Relaxed structures: Pmmn Cu3Sn(001) on Cmcm ZrSi2(021)

4 cells of Cu3Sn(001) on 3 of ZrSi2(021), with [2-10] along [31-2]; the film is strained by +1.2% and −3.5% in the plane and +1.6% along its normal. The learned potential PET-MAD placed the film on the substrate, for up to three pairs of terminations. DFT then relaxed up to 6 Å on each side of the interface, with the rest of the substrate held and the rest of the film rigid, and the same atoms of each slab alone.

The strained slab of Pmmn Cu3Sn(001) alone (72 Cu and 24 Sn atoms), relaxed in r2SCAN+rVV10:
96
Lattice="5.523 8.2624 0 -5.523 8.2624 0 0 0 26.88" pbc="T T F"
Sn -1.827 6.434 6.887
Sn 3.696 6.434 6.887
Sn -1.827 10.565 6.887
Sn 3.696 10.565 6.887
Cu 0.936 2.303 7.358
Cu 0.936 6.434 7.358
Cu 0.936 10.565 7.358
Cu 0.936 14.696 7.358
Cu -0.434 4.368 7.91
Cu 2.306 4.368 7.91
Cu -3.217 8.499 7.91
Cu -0.434 8.499 7.91
Cu 2.306 8.499 7.91
Cu 5.089 8.499 7.91
Cu -0.434 12.63 7.91
Cu 2.306 12.63 7.91
Cu -0.511 2.303 9.385
Cu -3.14 6.434 9.386
Cu -0.511 6.434 9.385
Cu 2.383 6.434 9.386
Cu -3.14 10.565 9.386
Cu -0.511 10.565 9.385
Cu 2.383 10.565 9.386
Cu -0.511 14.696 9.385
Cu -1.825 4.369 10.072
Cu -1.825 8.5 10.072
Cu 3.698 8.5 10.072
Cu -1.825 12.631 10.072
Sn 0.936 4.369 10.296
Sn -4.587 8.5 10.296
Sn 0.936 8.5 10.296
Sn 0.937 12.631 10.296
Sn -1.825 6.435 11.801
Sn 3.698 6.435 11.801
Sn -1.825 10.566 11.801
Sn 3.698 10.566 11.801
Cu 0.937 2.303 12.012
Cu 0.937 6.435 12.012
Cu 0.937 10.566 12.012
Cu 0.937 14.697 12.012
Cu -0.415 4.369 12.68
Cu 2.288 4.37 12.68
Cu -3.235 8.501 12.68
Cu -0.415 8.5 12.68
Cu 2.288 8.501 12.68
Cu 5.108 8.5 12.68
Cu -0.415 12.631 12.68
Cu 2.288 12.632 12.68
Cu -0.472 2.304 14.175
Cu -3.175 6.434 14.175
Cu -0.472 6.435 14.175
Cu 2.348 6.433 14.175
Cu -3.175 10.565 14.175
Cu -0.472 10.567 14.175
Cu 2.348 10.565 14.175
Cu -0.472 14.698 14.175
Cu -1.825 4.369 14.864
Cu -1.825 8.5 14.864
Cu 3.698 8.5 14.864
Cu -1.825 12.631 14.864
Sn 0.937 4.369 15.083
Sn -4.586 8.501 15.083
Sn 0.937 8.501 15.083
Sn 0.937 12.632 15.083
Sn -1.825 6.434 16.579
Sn 3.698 6.434 16.579
Sn -1.825 10.565 16.579
Sn 3.698 10.565 16.579
Cu 0.935 2.302 16.86
Cu 0.935 6.434 16.86
Cu 0.935 10.565 16.86
Cu 0.935 14.696 16.86
Cu -0.384 4.367 17.483
Cu 2.255 4.368 17.485
Cu -3.268 8.499 17.485
Cu -0.384 8.499 17.483
Cu 2.255 8.499 17.485
Cu 5.139 8.499 17.483
Cu -0.384 12.63 17.483
Cu 2.255 12.631 17.485
Cu -0.48 2.302 18.995
Cu -3.171 6.434 18.997
Cu -0.48 6.433 18.995
Cu 2.352 6.434 18.997
Cu -3.171 10.565 18.997
Cu -0.48 10.564 18.995
Cu 2.352 10.565 18.997
Cu -0.48 14.695 18.995
Cu -1.824 4.366 19.531
Cu -1.824 8.498 19.531
Cu 3.699 8.498 19.531
Cu -1.824 12.629 19.531
Sn 0.935 4.371 19.962
Sn -4.588 8.502 19.962
Sn 0.935 8.502 19.962
Sn 0.935 12.633 19.962
